Relaxed structures from a DFT study of Mo substituting for Ni at the (110) twin boundary in MnP-type NiSi

They can include metastable forms and reference structures, such as a clean host or a free molecule. Learned potentials proposed many of the starting structures, and made any amorphous part.

A slab (MoNi71Si72), relaxed in r2SCAN with the first 24 atoms held:
144
Lattice="5.5689 6.1081 0 -5.5689 6.1081 0 0 0 37.12" pbc="T T F"
Si -1.821 2.359 17.306
Si -1.821 8.467 17.306
Ni 0.339 1.717 17.931
Ni -2.386 4.613 17.909
Ni 3.183 4.613 17.909
Ni 0.339 7.825 17.931
Si 1.032 3.9 18.268
Si 1.032 10.008 18.268
Si -3.737 6.305 18.835
Si 1.832 6.305 18.835
Ni -0.304 5.476 19.248
Ni -3.089 8.527 19.225
Ni 2.48 8.527 19.225
Ni -0.304 11.584 19.248
Si -0.96 3.261 19.644
Si -0.96 9.369 19.644
Si -1.754 6.962 20.218
Si 3.815 6.962 20.218
Ni -2.452 4.786 20.535
Ni 3.117 4.786 20.535
Ni 0.395 1.574 20.56
Ni 0.395 7.682 20.56
Si -4.607 5.432 21.175
Si 0.962 5.431 21.175
Si -1.649 5.692 6.402
Si 3.864 5.705 6.608
Ni 0.313 0.6 6.716
Ni -2.349 3.567 6.856
Ni 0.239 6.811 6.888
Ni 3.01 3.618 6.972
Si 1.113 8.854 6.963
Si 0.871 2.758 7.108
Si -3.8 5.148 7.444
Si 1.646 5.245 7.53
Ni 2.563 7.38 7.922
Ni -0.244 10.409 7.875
Ni -3.151 7.295 7.982
Ni -0.399 4.472 8.092
Si 4.793 6.875 8.596
Si -1.002 6.667 8.683
Si -1.859 8.927 8.908
Si -1.876 2.991 8.975
Mo 3.321 5.19 9.395
Ni 0.338 8.374 9.396
Ni 0.386 2.402 9.539
Ni -2.526 5.232 9.476
Si 0.822 10.646 9.911
Si 0.99 4.592 9.97
Si 1.863 6.996 10.257
Si -3.689 7.004 10.354
Ni 2.509 3.092 10.944
Ni -0.358 6.237 10.863
Ni 5.292 6.308 10.909
Ni 2.401 9.25 10.882
Si -0.966 2.422 11.383
Si -0.877 8.503 11.368
Si -1.894 4.849 11.754
Si 3.764 4.837 11.828
Ni 0.33 4.1 12.233
Ni 3.11 7.067 12.23
Ni -2.413 7.11 12.318
Ni 0.37 10.216 12.265
Si -4.602 6.381 12.785
Si 0.923 6.36 12.76
Si 1.86 2.704 13.169
Si 1.877 8.789 13.157
Ni -0.334 1.974 13.659
Ni -3.113 4.961 13.71
Ni 2.445 4.961 13.704
Ni -0.316 8.083 13.678
Si -0.924 4.231 14.145
Si -0.922 10.343 14.152
Si -1.828 6.66 14.595
Si 3.725 6.664 14.57
Ni -5.218 5.937 15.044
Ni 0.353 5.934 15.039
Ni -2.427 2.806 15.075
Ni -2.428 8.914 15.079
Si 0.944 2.056 15.598
Si 0.951 8.163 15.605
Si -3.675 4.53 15.967
Si 1.892 4.531 15.965
Ni -0.316 3.788 16.378
Ni -0.315 9.896 16.377
Ni -3.122 6.758 16.513
Ni 2.452 6.757 16.508
Si -0.885 6.076 16.998
Si 4.682 6.076 17.001
Si 1.898 3.034 21.468
Si 1.898 9.143 21.467
Ni -0.342 3.723 21.957
Ni -0.342 9.832 21.956
Ni -3.105 6.86 22.112
Ni 2.464 6.86 22.112
Si -0.891 1.494 22.507
Si -0.891 7.603 22.507
Si -1.838 5.128 22.864
Si 3.73 5.129 22.864
Ni -2.436 2.9 23.431
Ni -5.216 5.882 23.408
Ni 0.353 5.882 23.407
Ni -2.435 9.008 23.432
Si 0.954 3.627 23.865
Si 0.953 9.735 23.864
Si -3.718 7.314 24.341
Si 1.851 7.314 24.342
Ni -0.332 1.935 24.759
Ni -3.113 5.06 24.792
Ni 2.457 5.061 24.792
Ni -0.332 8.042 24.759
Si -0.926 5.797 25.324
Si 4.643 5.798 25.324
Si -1.86 3.338 25.686
Si -1.86 9.447 25.686
Ni 0.35 4.075 26.118
Ni 0.35 10.183 26.117
Ni -2.435 7.198 26.232
Ni 3.133 7.198 26.233
Si 0.909 1.815 26.722
Si 0.909 7.924 26.722
Si -3.726 5.485 27.082
Si 1.842 5.485 27.082
Ni 2.44 3.237 27.6
Ni -0.316 6.189 27.612
Ni 5.254 6.189 27.613
Ni 2.44 9.345 27.601
Si -0.97 3.974 27.995
Si -0.97 10.082 27.995
Si -1.795 7.626 28.521
Si 3.775 7.627 28.522
Ni 0.312 2.347 28.911
Ni -2.429 5.443 28.913
Ni 3.139 5.444 28.912
Ni 0.311 8.455 28.912
Si -4.501 6.295 29.513
Si 1.067 6.294 29.512
Si 1.751 3.903 29.875
Si 1.75 10.011 29.876
Ni -0.296 4.684 30.01
Ni -0.297 10.794 30.009
Ni -3.198 7.904 30.162
Ni 2.37 7.903 30.162
Si -1.512 3.046 30.625
Si -1.511 9.154 30.624
